Relaxed point defects in TaAlO4 (I41md)

Each is one defect in a periodic cell, named by the atoms that it adds and removes. Nearby atoms may have rearranged, and its site needn't be the most stable one. Unless it was free, the lattice is the bulk crystal's, which may come from another functional.

One interstitial F atom (Al16FO64Ta16, charge -1), loosely relaxed in r2SCAN:
97
Lattice="6.4675 -6.4675 5.9142 6.4675 6.4675 5.9142 -6.4675 -6.4675 5.9142" pbc="T T T"
O 1.351 -0.078 1.469
Ta -3.216 -3.251 2.996
Ta 3.202 -3.255 3.003
O 0.128 -1.962 3.072
Al 0.027 -3.268 4.403
O -1.931 -3.236 4.432
O 4.527 -3.241 4.425
O 1.299 -0.03 4.414
O 4.524 3.222 4.406
O 1.966 -3.283 4.481
Ta 3.281 -0.028 4.507
O -0.023 -4.498 5.819
O -0.01 -1.985 5.844
Ta -0.123 -6.46 5.935
O -3.213 -5.19 5.91
O 3.235 -5.213 5.941
Al 3.236 -3.253 5.901
Al -3.227 -3.233 5.902
O 3.24 -1.309 5.932
O 3.236 1.274 5.919
Al 3.257 3.218 5.907
Ta 6.425 -6.442 5.985
Ta 0.007 -0.005 5.964
Ta 6.498 -0.028 5.999
F 5.287 -7.589 7.247
O 1.974 -3.265 7.304
O -1.987 -3.244 7.33
O 4.478 -3.176 7.299
O 4.48 3.109 7.301
Al -3.241 -6.499 7.393
O -1.333 -6.468 7.419
O 1.194 -6.466 7.389
Al 2.997 -6.471 7.368
Ta 6.409 -3.509 7.426
Ta -0.022 -3.226 7.446
O 1.293 -0.007 7.394
Al 3.243 -0.01 7.386
O 5.174 -0.013 7.394
O 7.795 -0.014 7.403
Ta 6.44 3.402 7.415
O 5.595 -5.459 7.473
O 3.234 -7.715 8.749
O 3.223 -5.242 8.74
O -3.224 -7.743 8.807
O -3.258 -5.232 8.808
O 6.47 -1.998 8.827
O 3.203 -1.264 8.794
Al 6.472 -0.029 8.832
O 3.21 1.238 8.795
O 6.486 1.974 8.815
O -0.001 -8.404 8.87
Al -0.005 -6.473 8.869
Al 6.6 -6.332 8.897
O 0.001 -4.543 8.873
Ta 9.603 -3.263 8.922
Ta 3.236 -3.242 8.909
O 0.021 -1.944 8.855
Al -0.009 -0.013 8.872
O 6.801 -4.438 9.097
O 5.25 -6.432 10.217
O 5.199 -0.003 10.228
O 1.974 -9.65 10.327
Al 0.018 -9.626 10.327
O -1.232 -6.483 10.272
O 1.279 -6.48 10.263
Al 0.004 -3.308 10.336
O 1.974 -3.313 10.334
O 4.541 -3.266 10.328
Al 6.509 -3.149 10.339
O 1.241 0.012 10.285
O 7.703 -0.011 10.277
Ta 3.26 -6.474 10.378
Ta 3.181 -0.011 10.399
Ta 9.665 -0.038 10.391
O 8.465 -3.138 10.454
O 0.141 -10.936 11.564
O 0.172 -2.021 11.613
O 0.004 -8.469 11.785
O 3.275 -7.761 11.815
O 3.264 -5.196 11.827
O 0.006 -4.511 11.773
O 6.479 -4.484 11.768
Al 3.239 -3.263 11.812
O 6.435 -1.96 11.755
O 3.267 -1.319 11.809
O 9.664 -1.276 11.869
O 1.982 -9.737 13.195
O 1.991 -3.238 13.219
O 4.489 -3.249 13.23
O 8.448 -3.227 13.233
Al 3.252 -6.479 13.294
O 5.18 -6.478 13.323
Ta 6.468 -3.266 13.358
O 3.231 -7.734 14.702
O 3.246 -5.235 14.715
O 6.471 -4.543 14.766
O 5.205 -6.499 16.212

One interstitial F atom (Al16FO64Ta16, charge +1), loosely relaxed in r2SCAN:
97
Lattice="6.4675 -6.4675 5.9142 6.4675 6.4675 5.9142 -6.4675 -6.4675 5.9142" pbc="T T T"
O 1.307 -0.029 1.503
Ta -3.216 -3.318 3.042
Ta 3.255 -3.231 3.014
O 0.012 -1.966 2.972
Al 0.112 -0.047 3.004
Ta 3.249 3.237 3.017
Al 0.014 -3.235 4.437
O 1.925 -3.087 4.389
O 1.306 -0.014 4.388
O 4.542 3.204 4.447
O -1.921 -3.291 4.464
O 4.545 -3.195 4.454
Ta 3.288 0.059 4.462
O 2.842 -4.842 5.581
O 0.052 -4.508 5.834
O -0.006 -1.992 5.849
O -3.224 -5.229 5.905
Al -3.221 -3.279 5.923
Al 3.225 -3.019 5.89
O 3.269 -1.22 5.937
O 3.266 1.294 5.938
Al 3.244 3.199 5.929
Ta 0.073 -6.487 5.963
Ta 0.023 -0.018 5.977
Ta 6.506 -0.024 5.979
O 3.895 -5.549 6.29
O -1.965 -3.268 7.321
O 1.993 -3.183 7.326
O 4.487 -3.216 7.291
O 4.509 3.2 7.339
Al -3.173 -6.486 7.378
O -1.243 -6.477 7.381
O 1.321 -6.502 7.433
O 1.313 -0.017 7.411
Al 3.262 -0.018 7.389
O 5.224 -0.02 7.412
O 7.804 -0.031 7.411
Al 3.131 -6.696 7.5
F 5.31 -6.66 7.541
Ta 0.011 -3.253 7.455
Ta 6.471 -3.256 7.458
Ta 6.487 3.191 7.472
O -3.179 -7.71 8.791
O 3.262 -5.286 8.804
O -3.204 -5.219 8.773
O 3.275 -1.292 8.805
Al 0.008 -0.026 8.825
O 3.267 1.196 8.804
O 0.026 -8.425 8.883
O 3.277 -7.804 8.872
Al 0.027 -6.488 8.88
O 0.035 -4.55 8.879
O 6.466 -4.58 8.857
Ta 3.248 -3.316 8.917
O 0.01 -1.964 8.888
O 6.485 -1.98 8.892
Al 6.546 -0.034 8.861
O 6.513 1.911 8.897
O 1.315 -0.034 10.238
O -1.211 -6.473 10.28
O 1.298 -6.492 10.282
O 5.254 -6.488 10.275
O 8.419 -3.281 10.348
O 7.776 -0.081 10.273
O 5.287 -0.024 10.267
O 1.953 -9.755 10.378
Al 0.01 -9.718 10.352
Al 0.015 -3.26 10.351
O 1.961 -3.255 10.357
O 4.542 -3.264 10.354
Al 6.481 -3.261 10.354
Ta 3.379 -0.078 10.385
Ta 9.783 -0.03 10.425
Ta 3.274 -6.493 10.462
O 0.01 -11.012 11.776
O 0.031 -8.474 11.757
O 0.033 -4.507 11.759
O 6.483 -4.508 11.756
Al 3.249 -3.259 11.826
O 0 -1.981 11.767
O 6.496 -1.998 11.76
O 3.253 -1.321 11.841
Ta 0.217 -0.029 11.753
O 3.267 -7.791 11.864
O 3.263 -5.193 11.866
O 9.669 -1.374 11.87
O 1.992 -9.717 13.242
O 1.996 -3.239 13.228
O 4.506 -3.241 13.226
Al 3.261 -6.468 13.334
O 5.195 -6.48 13.322
O 8.462 -3.275 13.262
Ta 6.481 -3.256 13.375
O 3.265 -5.222 14.726
O 3.287 -7.718 14.752
O 6.475 -4.549 14.811
O 5.277 -6.506 16.172

One interstitial F atom (Al16FO64Ta16, atomic moments summing to 0.8 μB), loosely relaxed in r2SCAN:
97
Lattice="6.4675 -6.4675 5.9142 6.4675 6.4675 5.9142 -6.4675 -6.4675 5.9142" pbc="T T T"
O 1.351 -0.028 1.583
Ta 3.263 -3.241 3.016
O 0.023 -1.978 2.99
Al 0.141 -0.05 3.005
Ta 3.253 3.24 3.024
Al 0.018 -3.24 4.436
O 1.932 -3.097 4.395
O 1.318 -0.015 4.404
O -1.919 -3.28 4.469
O 4.551 -3.202 4.457
Ta 3.299 0.052 4.47
O 4.547 3.216 4.453
O 2.858 -4.847 5.584
O 0.047 -4.505 5.83
O -3.217 -5.208 5.928
Al -3.217 -3.274 5.925
Al 3.233 -3.027 5.892
O -0.002 -1.994 5.851
O 3.279 -1.229 5.945
O 3.28 1.295 5.942
Al 3.249 3.203 5.928
Ta 0.023 -0.017 5.975
Ta 6.515 -0.024 5.982
O 3.92 -5.566 6.288
O -1.965 -3.259 7.323
O 1.997 -3.19 7.324
O 4.492 -3.226 7.291
O 4.513 3.215 7.336
Al -3.2 -6.49 7.396
O -1.255 -6.478 7.39
O 1.303 -6.499 7.414
O 1.32 -0.016 7.389
Al 3.272 -0.022 7.4
O 5.223 -0.022 7.411
O 7.799 -0.029 7.416
Al 3.111 -6.692 7.49
Ta 0.015 -3.261 7.452
Ta 6.477 -3.274 7.453
Ta 6.493 3.211 7.466
F 5.335 -6.659 7.594
O -3.16 -7.721 8.814
O 3.256 -5.281 8.8
O -3.181 -5.214 8.798
O 3.278 -1.297 8.804
Al -0.001 -0.022 8.811
O 3.279 1.204 8.795
O 0.03 -8.421 8.888
O 3.265 -7.802 8.864
Al 0.025 -6.487 8.866
O 0.032 -4.551 8.885
O 6.469 -4.569 8.874
Ta 3.257 -3.293 8.919
O 0.005 -1.975 8.875
O 6.478 -1.98 8.885
Al 6.512 -0.034 8.874
O 6.503 1.913 8.891
Ta 3.262 3.139 8.956
O 1.288 -0.021 10.122
O -1.204 -6.476 10.283
O 1.299 -6.489 10.279
O 5.259 -6.492 10.273
Al 6.48 -3.259 10.348
O 8.419 -3.281 10.349
O 7.756 -0.071 10.274
O 5.231 -0.023 10.277
O 1.959 -9.753 10.376
Al 0.016 -9.719 10.352
Ta 3.282 -6.489 10.445
Al 0.021 -3.258 10.351
O 1.965 -3.258 10.356
O 4.543 -3.273 10.36
Ta 3.247 -0.07 10.427
Ta 9.81 -0.03 10.421
O 0.03 -10.996 11.769
O 0.036 -8.47 11.758
O 0.033 -4.51 11.76
O 6.483 -4.506 11.755
Al 3.256 -3.261 11.828
O 0.019 -1.994 11.761
O 6.489 -2.003 11.752
Ta 0.227 -0.032 11.784
Ta 6.497 -0.021 11.842
O 3.259 -7.789 11.858
O 3.258 -5.195 11.86
O 9.665 -1.377 11.864
O 3.264 -1.342 11.858
O 1.997 -9.719 13.247
O 2.003 -3.243 13.233
O 4.509 -3.25 13.23
Al 3.251 -6.473 13.326
O 5.185 -6.482 13.305
O 8.467 -3.276 13.258
Ta 6.488 -3.244 13.369
O 3.269 -7.723 14.741
O 3.249 -5.223 14.715
O 6.468 -4.532 14.795
O 5.255 -6.497 16.106
